Relaxed surfaces of BaSr3Ag4 (Pm)

Miller indices refer to the conventional cell with roughly a = 6.5 Å, b = 4.9 Å, c = 8.4 Å, beta = 90.9°. A slab's termination, or an adsorbate's site, needn't be the most stable one. Unless it was free, the lattice is the bulk crystal's, which may come from another functional.

A (101) slab (8 Ag, 2 Ba and 6 Sr atoms), relaxed in RPBE with the first 6 atoms held:
16
Lattice="4.9708 0 0 0 10.8921 0 0 0 24.8019" pbc="T T F"
Sr 0 2.443 11.206
Sr 2.485 9.802 11.684
Sr 2.485 5.416 13.118
Ag 0 7.853 13.251
Ag 2.485 2.048 13.567
Ag 0 3.511 14.511
Sr 2.485 1.394 7.931
Ag 0 3.574 8.175
Ag 2.485 9.062 8.529
Ag 0 10.396 9.33
Ba 0 6.792 9.512
Ag 2.485 4.219 9.726
Ag 2.485 8.317 14.788
Ba 0 10.866 15.047
Sr 0 6.573 16.286
Sr 2.485 3.162 16.755

A (101) slab with N added as an adsorbate (8 Ag, 2 Ba, 1 N and 6 Sr atoms), relaxed in RPBE with the first 10 atoms held:
17
Lattice="4.9708 0 0 0 10.8921 0 0 0 24.8019" pbc="T T F"
Sr 2.485 1.394 6.681
Ag 0 3.574 6.925
Ag 2.485 9.062 7.279
Ag 0 10.396 8.08
Ba 0 6.792 8.262
Ag 2.485 4.219 8.476
Sr 0 2.443 9.956
Sr 2.485 9.802 10.434
Sr 2.485 5.416 11.868
Ag 0 7.853 12.001
Ag 2.485 2.035 12.336
Ag 0 3.498 13.288
Ag 2.485 8.321 13.564
Ba 0 0.044 13.818
Sr 0 6.519 15.224
N 0 4.184 15.416
Sr 2.485 3.48 15.647

A (101) slab with N added as an adsorbate (8 Ag, 2 Ba, 1 N and 6 Sr atoms), relaxed in RPBE with the first 10 atoms held:
17
Lattice="4.9708 0 0 0 10.8921 0 0 0 24.8019" pbc="T T F"
Sr 2.485 1.394 6.681
Ag 0 3.574 6.925
Ag 2.485 9.062 7.279
Ag 0 10.396 8.08
Ba 0 6.792 8.262
Ag 2.485 4.219 8.476
Sr 0 2.443 9.956
Sr 2.485 9.802 10.434
Sr 2.485 5.416 11.868
Ag 0 7.853 12.001
Ag 2.486 1.917 12.258
Ag 0 3.257 13.098
Ag 2.486 8.201 13.586
Ba 0 10.817 13.806
N 2.485 5.766 14.416
Sr 0.001 6.361 14.859
Sr 2.485 3.589 15.286

A (101) slab (8 Ag, 2 Ba and 6 Sr atoms), relaxed in RPBE with the first 10 atoms held:
16
Lattice="4.9708 0 0 0 10.8921 0 0 0 24.8019" pbc="T T F"
Sr 2.485 1.394 6.681
Ag 0 3.574 6.925
Ag 2.485 9.062 7.279
Ag 0 10.396 8.08
Ba 0 6.792 8.262
Ag 2.485 4.219 8.476
Sr 0 2.443 9.956
Sr 2.485 9.802 10.434
Sr 2.485 5.416 11.868
Ag 0 7.853 12.001
Ag 2.486 2.021 12.382
Ag 0 3.509 13.383
Ag 2.486 8.309 13.555
Ba 0 10.857 13.815
Sr 0.001 6.569 15.046
Sr 2.485 3.145 15.594

A (10-1) slab (8 Ag, 2 Ba and 6 Sr atoms), relaxed in RPBE with the first 9 atoms held:
16
Lattice="4.9708 0 0 0 10.7858 0 0 0 25.8341" pbc="T T F"
Ba 0 0.028 6.765
Sr 0 4.343 8.158
Ag 2.485 1.898 8.308
Ag 0 7.811 8.65
Ag 2.485 6.316 9.396
Ag 0 1.415 9.925
Sr 2.485 9.756 10.028
Sr 2.485 3.244 11.415
Ba 0 6.796 11.919
Sr 0 0.389 13.323
Ag 2.485 8.741 13.547
Ag 0 3.77 13.879
Ag 2.485 2.311 14.635
Sr 2.485 5.745 15.242
Ag 0 8.268 15.152
Sr 2.485 10.156 16.476

A (10-1) slab with N added as an adsorbate (8 Ag, 2 Ba, 1 N and 6 Sr atoms), relaxed in RPBE with the first 9 atoms held:
17
Lattice="4.9708 0 0 0 10.7858 0 0 0 25.8341" pbc="T T F"
Sr 2.485 10.122 6.853
Sr 2.485 5.716 8.104
Ag 0 8.228 8.174
Ag 2.485 2.27 8.712
Ag 0 3.732 9.464
Ag 2.485 8.728 9.795
Sr 0 0.326 10.009
Ba 0 6.796 11.415
Sr 2.485 3.244 11.919
Ag 4.97 1.433 13.315
Sr 2.484 9.729 13.684
Ag 2.485 6.175 13.9
Ag 0 7.523 14.732
Ag 2.486 1.984 15.111
Sr 0 4.239 15.181
N 2.481 10.742 15.864
Ba 4.969 10.576 16.718

A (10-1) slab with N added as an adsorbate (8 Ag, 2 Ba, 1 N and 6 Sr atoms), relaxed in RPBE with the first 9 atoms held:
17
Lattice="4.9708 0 0 0 10.7858 0 0 0 25.8341" pbc="T T F"
Sr 2.485 10.122 6.853
Sr 2.485 5.716 8.104
Ag 0 8.228 8.174
Ag 2.485 2.27 8.712
Ag 0 3.732 9.464
Ag 2.485 8.728 9.795
Sr 0 0.326 10.009
Ba 0 6.796 11.415
Sr 2.485 3.244 11.919
N 0 4.277 12.068
Sr 2.485 9.788 13.275
Ag 0 1.214 13.439
Ag 2.485 6.661 14.3
Sr 0 4.38 14.479
Ag 0 7.991 14.779
Ag 2.485 1.851 15.017
Ba 0 0.097 16.609

A (10-1) slab with N added as an adsorbate (8 Ag, 2 Ba, 1 N and 6 Sr atoms), relaxed in RPBE with the first 9 atoms held:
17
Lattice="4.9708 0 0 0 10.7858 0 0 0 25.8341" pbc="T T F"
Ba 0 0.028 6.765
Sr 0 4.343 8.158
Ag 2.485 1.898 8.308
Ag 0 7.811 8.65
Ag 2.485 6.316 9.396
Ag 0 1.415 9.925
Sr 2.485 9.756 10.028
Sr 2.485 3.244 11.415
Ba 0 6.796 11.919
Ag 2.485 8.649 13.409
Sr 0.001 0.338 13.666
Ag 0.001 3.821 13.831
Ag 2.486 2.504 14.635
Sr 2.487 5.772 15.255
Ag 0.004 8.09 15.261
N 0.004 10.161 15.872
Sr 2.489 10.276 16.477

A (10-1) slab with N added as an adsorbate (8 Ag, 2 Ba, 1 N and 6 Sr atoms), relaxed in RPBE with the first 9 atoms held:
17
Lattice="4.9708 0 0 0 10.7858 0 0 0 25.8341" pbc="T T F"
Sr 2.485 10.122 6.853
Sr 2.485 5.716 8.104
Ag 0 8.228 8.174
Ag 2.485 2.27 8.712
Ag 0 3.732 9.464
Ag 2.485 8.728 9.795
Sr 0 0.326 10.009
Ba 0 6.796 11.415
Sr 2.485 3.244 11.919
Ag 0 1.313 13.439
Sr 2.485 9.645 13.41
Ag 2.485 6.076 13.933
N 0 9.696 14.223
Ag 0 7.466 14.652
Ag 2.485 1.931 15.066
Sr 0 4.194 15.219
Ba 0 10.48 16.457

A (012) slab (12 Ag, 3 Ba and 9 Sr atoms), relaxed in RPBE with the first 14 atoms held:
24
Lattice="6.6248 0 0 -0.087 13.1311 0 0 0 23.5566" pbc="T T F"
Ag 3.211 10.211 6.848
Ag 1.696 3.615 6.868
Sr 1.781 0.196 7.025
Sr 3.189 6.668 7.094
Ba 6.532 9.364 7.628
Sr 5.014 2.839 7.691
Ag 4.894 12.518 7.818
Ag 6.58 5.856 7.894
Ag 3.331 0.837 9.897
Ag 1.648 7.342 9.968
Sr 1.724 3.92 10.13
Sr 3.211 10.453 10.167
Sr 5.012 6.561 10.873
Ba 6.51 13.124 10.876
Ag 4.926 3.112 11.106
Ag 0.011 9.587 11.109
Ag 3.282 4.567 13.146
Ag 1.689 11.071 13.191
Sr 3.302 1.037 13.302
Sr 1.7 7.639 13.297
Sr 5.042 10.28 13.956
Ag 4.971 6.89 14.135
Ag 0.028 0.191 14.239
Ba 6.528 3.751 14.164

A (012) slab with N added as an adsorbate (12 Ag, 3 Ba, 1 N and 9 Sr atoms), relaxed in RPBE with the first 14 atoms held:
25
Lattice="6.6248 0 0 -0.087 13.1311 0 0 0 23.5566" pbc="T T F"
Ag 3.211 10.211 6.848
Ag 1.696 3.615 6.868
Sr 1.781 0.196 7.025
Sr 3.189 6.668 7.094
Ba 6.532 9.364 7.628
Sr 5.014 2.839 7.691
Ag 4.894 12.518 7.818
Ag 6.58 5.856 7.894
Ag 3.331 0.837 9.897
Ag 1.648 7.342 9.968
Sr 1.724 3.92 10.13
Sr 3.211 10.453 10.167
Sr 5.012 6.561 10.873
Ba 6.51 13.124 10.876
Ag 4.918 3.143 10.983
Ag 0.083 9.521 11.15
Ag 3.29 4.421 13.104
N 5.89 1.161 13.157
Sr 3.526 0.822 13.266
Sr 1.714 7.39 13.319
Ag 1.877 10.706 13.298
Sr 5.127 9.955 14.019
Ba 6.552 3.274 14.13
Ag 4.969 6.625 14.153
Ag 0.245 12.761 14.263

A (012) slab with N added as an adsorbate (12 Ag, 3 Ba, 1 N and 9 Sr atoms), relaxed in RPBE with the first 14 atoms held:
25
Lattice="6.6248 0 0 -0.087 13.1311 0 0 0 23.5566" pbc="T T F"
Ag 3.211 10.211 6.848
Ag 1.696 3.615 6.868
Sr 1.781 0.196 7.025
Sr 3.189 6.668 7.094
Ba 6.532 9.364 7.628
Sr 5.014 2.839 7.691
Ag 4.894 12.518 7.818
Ag 6.58 5.856 7.894
Ag 3.331 0.837 9.897
Ag 1.648 7.342 9.968
Sr 1.724 3.92 10.13
Sr 3.211 10.453 10.167
Sr 5.012 6.561 10.873
Ba 6.51 13.124 10.876
Ag 4.983 3.191 11.056
Ag 0.058 9.538 11.097
N 5.194 12.629 12.981
Ag 3.382 4.633 13.119
Ag 1.715 10.985 13.19
Sr 3.489 0.991 13.313
Sr 1.75 7.637 13.305
Sr 5.065 10.502 13.923
Ag 5.058 6.916 14.148
Ag 0.324 0.337 14.209
Ba 0.062 3.783 14.164

A (012) slab with N added as an adsorbate (12 Ag, 3 Ba, 1 N and 9 Sr atoms), relaxed in RPBE with the first 14 atoms held:
25
Lattice="6.6248 0 0 -0.087 13.1311 0 0 0 23.5566" pbc="T T F"
Ag 0.024 0.199 6.818
Ba 6.518 3.752 6.919
Ag 4.972 6.894 6.924
Sr 5.032 10.29 7.077
Sr 3.3 1.046 7.764
Sr 1.701 7.64 7.753
Ag 3.278 4.572 7.925
Ag 1.688 11.077 7.853
Ag 0.003 9.597 9.897
Ag 4.906 3.122 10.003
Sr 5.012 6.561 10.184
Ba 6.51 13.124 10.181
Sr 1.724 3.92 10.927
Sr 3.211 10.453 10.89
Ag 1.582 7.348 11.005
Ag 3.403 0.906 11.218
Ag -0.019 6.075 13.144
N 2.608 9.295 13.053
Sr 5.044 3.164 13.382
Ag 5.119 13.007 13.444
Ba 0.188 9.65 13.456
Sr 3.258 7.16 13.855
Sr 1.869 0.632 14.144
Ag 1.73 3.981 14.224
Ag 3.44 10.921 14.222

A (012) slab with N added as an adsorbate (12 Ag, 3 Ba, 1 N and 9 Sr atoms), relaxed in RPBE with the first 14 atoms held:
25
Lattice="6.6248 0 0 -0.087 13.1311 0 0 0 23.5566" pbc="T T F"
Ag 3.211 10.211 6.848
Ag 1.696 3.615 6.868
Sr 1.781 0.196 7.025
Sr 3.189 6.668 7.094
Ba 6.532 9.364 7.628
Sr 5.014 2.839 7.691
Ag 4.894 12.518 7.818
Ag 6.58 5.856 7.894
Ag 3.331 0.837 9.897
Ag 1.648 7.342 9.968
Sr 1.724 3.92 10.13
Sr 3.211 10.453 10.167
Sr 5.012 6.561 10.873
Ba 6.51 13.124 10.876
Ag 4.962 3.156 11.073
Ag 0.128 9.509 11.072
N 4.279 12.069 11.827
Sr 3.501 0.774 13.138
Ag 3.297 4.587 13.104
Sr 1.658 7.611 13.339
Ag 1.555 10.981 13.25
Sr 4.921 10.531 13.568
Ba 6.569 3.737 14.127
Ag 4.956 6.902 14.106
Ag 0.255 0.232 14.375

A (012) slab (12 Ag, 3 Ba and 9 Sr atoms), relaxed in RPBE with the first 14 atoms held:
24
Lattice="6.6248 0 0 -0.087 13.1311 0 0 0 23.5566" pbc="T T F"
Ag 0.024 0.199 6.818
Ba 6.518 3.752 6.919
Ag 4.972 6.894 6.924
Sr 5.032 10.29 7.077
Sr 3.3 1.046 7.764
Sr 1.701 7.64 7.753
Ag 3.278 4.572 7.925
Ag 1.688 11.077 7.853
Ag 0.003 9.597 9.897
Ag 4.906 3.122 10.003
Sr 5.012 6.561 10.184
Ba 6.51 13.124 10.181
Sr 1.724 3.92 10.927
Sr 3.211 10.453 10.89
Ag 1.617 7.352 11.107
Ag 3.357 0.857 11.178
Ag 6.578 5.858 13.151
Ag 4.906 12.524 13.244
Sr 5.02 2.842 13.375
Ba 6.533 9.366 13.441
Sr 1.788 0.193 14.037
Sr 3.186 6.66 13.961
Ag 1.692 3.603 14.193
Ag 3.213 10.205 14.211

A (10-1) slab (12 Ag, 3 Ba and 9 Sr atoms), relaxed in r2SCAN with the first 10 atoms held:
24
Lattice="4.8122 0 0 0 10.5718 0 0 0 30.7149" pbc="T T F"
Sr 2.406 3.246 12.518
Ba 0 6.708 13.048
Sr 0 0.407 14.388
Ag 2.406 8.624 14.642
Ag 0 3.713 14.88
Ag 2.406 2.369 15.718
Ag 0 8.132 16.209
Sr 2.406 5.722 16.352
Sr 2.406 9.944 17.666
Ba 0 2.834 18.197
Ba 0 10.528 7.997
Sr 0 4.294 9.273
Ag 2.406 1.852 9.529
Ag 0 7.639 9.881
Ag 2.406 6.229 10.549
Ag 0 1.432 11.033
Sr 2.406 9.566 11.218
Sr 0 7.169 19.521
Ag 2.406 4.738 19.778
Ag 0 10.449 20.11
Ag 2.406 9.07 20.789
Ag 0 4.342 21.285
Sr 2.406 1.82 21.486
Sr 2.406 6.223 22.614

A (10-1) slab (24 Ag, 6 Ba and 18 Sr atoms), relaxed in r2SCAN with the first 20 atoms held:
48
Lattice="4.8122 0 0 0 21.1437 0 0 0 31.2454" pbc="T T F"
Sr 2.406 3.246 13.048
Sr 2.406 13.818 13.048
Ba 0 6.708 13.579
Ba 0 17.28 13.579
Sr 0 0.407 14.919
Sr 0 10.978 14.919
Ag 2.406 8.624 15.172
Ag 2.406 19.196 15.172
Ag 0 3.713 15.411
Ag 0 14.285 15.411
Ag 2.406 2.369 16.248
Ag 2.406 12.94 16.248
Ag 0 8.132 16.74
Ag 0 18.704 16.74
Sr 2.406 5.722 16.883
Sr 2.406 16.293 16.883
Sr 2.406 9.944 18.197
Sr 2.406 20.516 18.197
Ba 0 2.834 18.727
Ba 0 13.406 18.727
Sr 2.406 7.203 8.01
Ba 0 10.848 8.368
Ba 0 21.045 8.503
Sr 0 4.189 9.814
Sr 0 14.958 9.799
Ag 2.406 1.771 10.073
Ag 2.406 12.567 10.068
Ag 0 7.583 10.164
Ag 0 18.239 10.42
Ag 2.406 6.178 11.071
Ag 2.406 16.835 11.098
Ag 0 1.374 11.573
Sr 2.406 9.596 11.615
Ag 0 12.051 11.554
Sr 2.406 20.135 11.765
Sr 0 7.14 20.038
Ag 2.406 4.749 20.308
Sr 0 17.669 20.332
Ag 2.406 15.246 20.356
Ag 0 10.404 20.614
Ag 0 21.056 20.592
Ag 2.406 19.793 21.241
Ag 2.406 9.02 21.303
Ag 0 14.572 21.725
Ag 0 4.345 21.831
Sr 2.406 1.877 22.026
Sr 2.406 12.267 22.023
Sr 2.406 6.224 23.151

A (101) slab (12 Ag, 3 Ba and 9 Sr atoms), relaxed in r2SCAN with the first 8 atoms held:
24
Lattice="4.8122 0 0 0 10.6772 0 0 0 29.7201" pbc="T T F"
Sr 2.406 5.315 12.998
Ag 0 7.717 13.173
Ag 2.406 2.049 13.471
Ag 0 3.43 14.36
Ag 2.406 8.168 14.691
Ba 0 0.005 14.897
Sr 0 6.368 16.231
Sr 2.406 2.931 16.722
Sr 2.406 1.414 7.92
Ag 0 3.543 8.314
Ag 2.406 8.977 8.594
Ag 0 10.236 9.346
Ba 0 6.715 9.462
Ag 2.406 4.167 9.721
Sr 0 2.404 11.214
Sr 2.406 9.632 11.661
Sr 2.406 9.221 18.118
Ag 0 0.992 18.208
Ag 2.406 5.937 18.625
Ag 0 7.355 19.555
Ag 2.406 1.391 19.666
Ba 0 3.903 20.046
Sr 0 10.425 21.216
Sr 2.406 7.051 21.746

A (100) slab (8 Ag, 2 Ba and 6 Sr atoms), relaxed in r2SCAN with the first 8 atoms held:
16
Lattice="4.8122 0 0 0 8.4481 0 0 0 27.1431" pbc="T T F"
Ag 2.406 6.578 11.023
Sr 0 4.212 11.165
Ba 0 0.01 12.705
Ag 2.406 2.5 12.8
Ag 0 3.065 14.343
Sr 2.406 5.39 14.394
Sr 2.406 1.241 15.925
Ag 0 7.2 15.983
Sr 2.406 5.367 7.992
Ag 0 3.122 8.215
Sr 2.406 1.105 9.342
Ag 0 7.101 9.56
Ag 2.406 6.685 17.401
Sr 0 4.287 17.642
Ag 2.406 2.358 18.901
Ba 0 8.411 19.203

A (012) slab (16 Ag, 4 Ba and 12 Sr atoms), relaxed in r2SCAN with the first 16 atoms held:
32
Lattice="6.4431 0 0 -0.0869 12.8059 0 0 0 26.5776" pbc="T T F"
Ag 0.031 9.349 11.074
Ag 4.738 3.031 11.171
Sr 4.856 6.4 11.362
Ba 6.352 12.799 11.358
Sr 3.142 10.201 12.045
Sr 1.654 3.837 12.089
Ag 1.579 7.178 12.249
Ag 3.261 0.846 12.329
Ag 0.031 5.733 14.249
Ag 4.651 12.22 14.345
Sr 4.856 2.784 14.537
Ba 6.352 9.183 14.532
Sr 3.142 6.584 15.219
Sr 1.654 0.22 15.264
Ag 1.579 3.562 15.423
Ag 3.174 10.035 15.503
Ag 0.049 0.14 8.127
Ba 6.356 3.639 8.07
Ag 4.814 6.666 8.229
Sr 4.891 9.993 8.253
Sr 3.228 0.983 8.975
Sr 1.639 7.419 8.966
Ag 1.617 10.784 9.117
Ag 3.215 4.445 9.188
Ag 6.424 2.122 17.407
Ag 4.73 8.616 17.475
Ba 6.364 5.543 17.736
Sr 4.773 12.007 17.665
Sr 3.102 2.927 18.3
Ag 3.143 6.404 18.405
Sr 1.635 9.422 18.364
Ag 1.532 12.774 18.395

A (201) slab (16 Ag, 4 Ba and 12 Sr atoms), relaxed in r2SCAN with the first 16 atoms held:
32
Lattice="4.8122 0 0 0 18.1448 0 0 0 26.215" pbc="T T F"
Ag 2.406 15.798 10.9
Ag 2.406 2.37 11.01
Sr 2.406 10.2 11.378
Sr 2.406 5.637 11.473
Ba 0 0.008 11.804
Sr 0 13.637 11.872
Ag 0 3.446 12.251
Ag 0 7.893 12.316
Ag 2.406 7.9 13.899
Ag 2.406 12.617 14.009
Sr 2.406 2.302 14.378
Sr 2.406 15.884 14.473
Ba 0 10.255 14.804
Sr 0 5.739 14.872
Ag 0 13.693 15.25
Ag 0 18.14 15.315
Ag 2.406 5.48 8.303
Ag 2.406 10.352 8.253
Sr 2.406 17.877 8.399
Ba 0 7.951 8.525
Sr 2.406 13.564 8.479
Sr 0 3.337 8.923
Ag 0 11.374 9.334
Ag 0 15.768 9.338
Ag 2.406 0.031 16.834
Ag 2.406 4.657 16.942
Sr 2.406 12.529 17.364
Sr 2.406 7.95 17.633
Sr 0 16.085 17.789
Ba 0 2.343 17.904
Ag 0 5.733 17.992
Ag 0 10.289 18.043

A (20-1) slab (16 Ag, 4 Ba and 12 Sr atoms), relaxed in r2SCAN with the first 16 atoms held:
32
Lattice="4.8122 0 0 0 18.021 0 0 0 26.2495" pbc="T T F"
Ag 0 2.278 10.931
Ag 0 15.685 10.92
Ba 0 7.9 11.329
Sr 0 12.375 11.393
Sr 2.406 0.009 11.757
Sr 2.406 4.431 11.81
Ag 2.406 14.635 12.107
Ag 2.406 10.192 12.309
Ag 0 5.553 13.941
Ag 0 10.168 13.951
Ba 0 15.79 14.35
Sr 0 2.244 14.414
Sr 2.406 7.899 14.777
Sr 2.406 12.321 14.83
Ag 2.406 4.504 15.127
Ag 2.406 0.06 15.329
Ag 0 7.816 8.094
Ag 0 12.352 8.246
Ba 0 0.182 8.268
Sr 0 4.542 8.432
Sr 2.406 10.077 8.541
Sr 2.406 14.545 8.847
Ag 2.406 6.732 9.145
Ag 2.406 2.334 9.35
Ag 0 13.493 16.946
Ag 0 17.991 16.905
Ba 0 5.641 17.397
Sr 0 10.239 17.557
Sr 2.406 2.011 17.815
Sr 2.406 15.712 17.793
Ag 2.406 8.017 17.94
Ag 2.406 12.447 17.961
